Relaxed surfaces of Ti2MoCo6Ni3 (R3m)

Miller indices refer to the conventional cell with roughly a = 5.1 Å, c = 18.5 Å. A slab's termination, or an adsorbate's site, needn't be the most stable one. Unless it was free, the lattice is the bulk crystal's, which may come from another functional.

A (0001) slab (12 Co, 2 Mo, 6 Ni and 4 Ti atoms, net moment 8.8 μB), relaxed in RPBE with the first 12 atoms held:
24
Lattice="5.144 0 0 -2.572 4.4548 0 0 0 25.146" pbc="T T F"
Ni 1.304 0.753 6.154
Ni 3.84 0.753 6.154
Ni 2.572 2.949 6.154
Ti 0 2.97 6.23
Co 0 1.438 8.2
Co -1.327 3.736 8.2
Co 1.327 3.736 8.2
Ti 2.572 1.485 8.273
Mo 0 2.97 10.152
Co 1.23 0.71 10.292
Co 3.914 0.71 10.292
Co 2.572 3.035 10.292
Ti 2.572 1.485 12.318
Ni 0 1.496 12.364
Ni -1.277 3.707 12.364
Ni 1.277 3.707 12.364
Ti 0 0 14.528
Co -1.24 2.254 14.472
Co 1.24 2.254 14.472
Co 0 4.402 14.472
Mo 2.572 1.485 16.34
Co 0 1.498 16.525
Co -1.274 3.706 16.525
Co 1.274 3.706 16.525

A (0001) slab with O added as an adsorbate (36 Co, 6 Mo, 18 Ni, 1 O and 12 Ti atoms, net moment 26.7 μB), relaxed in RPBE with the first 36 atoms held:
73
Lattice="0 8.9096 0 -7.7159 4.4548 0 0 0 25.146" pbc="T T F"
Co 0 1.499 6.112
Co -6.418 3.705 6.112
Co -3.87 3.705 6.112
Co -1.274 3.705 6.112
Co -2.572 5.954 6.112
Co -6.442 8.16 6.112
Co -3.846 8.16 6.112
Co -1.298 8.16 6.112
Co -5.144 10.409 6.112
Mo -2.572 1.485 6.297
Mo -5.144 5.94 6.297
Mo 0 5.94 6.297
Ti 0 0 8.113
Ti -2.572 4.455 8.113
Ti -5.144 8.91 8.113
Co -3.905 2.255 8.167
Co -1.239 2.255 8.167
Co -5.144 4.4 8.167
Co 0 4.4 8.167
Co -6.477 6.709 8.167
Co -3.811 6.709 8.167
Co -1.333 6.709 8.167
Co -2.572 8.855 8.167
Co -6.383 11.164 8.167
Ti -2.572 1.485 10.292
Ni 0 1.494 10.28
Ni -6.422 3.708 10.28
Ni -3.865 3.708 10.28
Ni -1.278 3.708 10.28
Ti -5.144 5.94 10.292
Ni -2.572 5.948 10.28
Ti 0 5.94 10.292
Ni -6.437 8.163 10.28
Ni -3.85 8.163 10.28
Ni -1.293 8.163 10.28
Ni -5.144 10.403 10.28
Co -2.569 3.033 12.349
Co -6.48 5.166 12.344
Co -3.801 5.168 12.35
Co -5.147 7.488 12.349
Co 0 7.485 12.345
Co -3.915 9.623 12.35
Co -1.236 9.621 12.344
Co -1.337 5.17 12.355
Co -6.379 9.625 12.355
Mo 0 2.967 12.495
Mo -2.574 7.423 12.467
Mo -5.142 11.878 12.467
Co 0 1.425 14.426
Ti -2.577 1.49 14.358
Co -6.465 3.739 14.424
Co -3.82 3.735 14.428
Ti -5.139 5.945 14.358
Ti 0 5.945 14.36
Co -3.896 8.19 14.428
Co -1.251 8.194 14.424
Co -1.316 3.733 14.451
Co -2.555 5.885 14.453
Co -6.4 8.188 14.451
Co -5.161 10.34 14.453
Ti -5.135 2.985 16.386
Ti -2.581 7.44 16.386
Ni -1.305 0.769 16.484
Ni -2.594 2.934 16.463
Ni -6.411 5.223 16.484
Ni -3.868 5.206 16.472
Ni -1.301 5.258 16.535
Ni -5.122 7.389 16.463
Ni 0 7.506 16.46
Ni -6.415 9.713 16.535
Ni -3.848 9.661 16.472
Ti 0 3.005 16.584
O 0 4.452 17.735
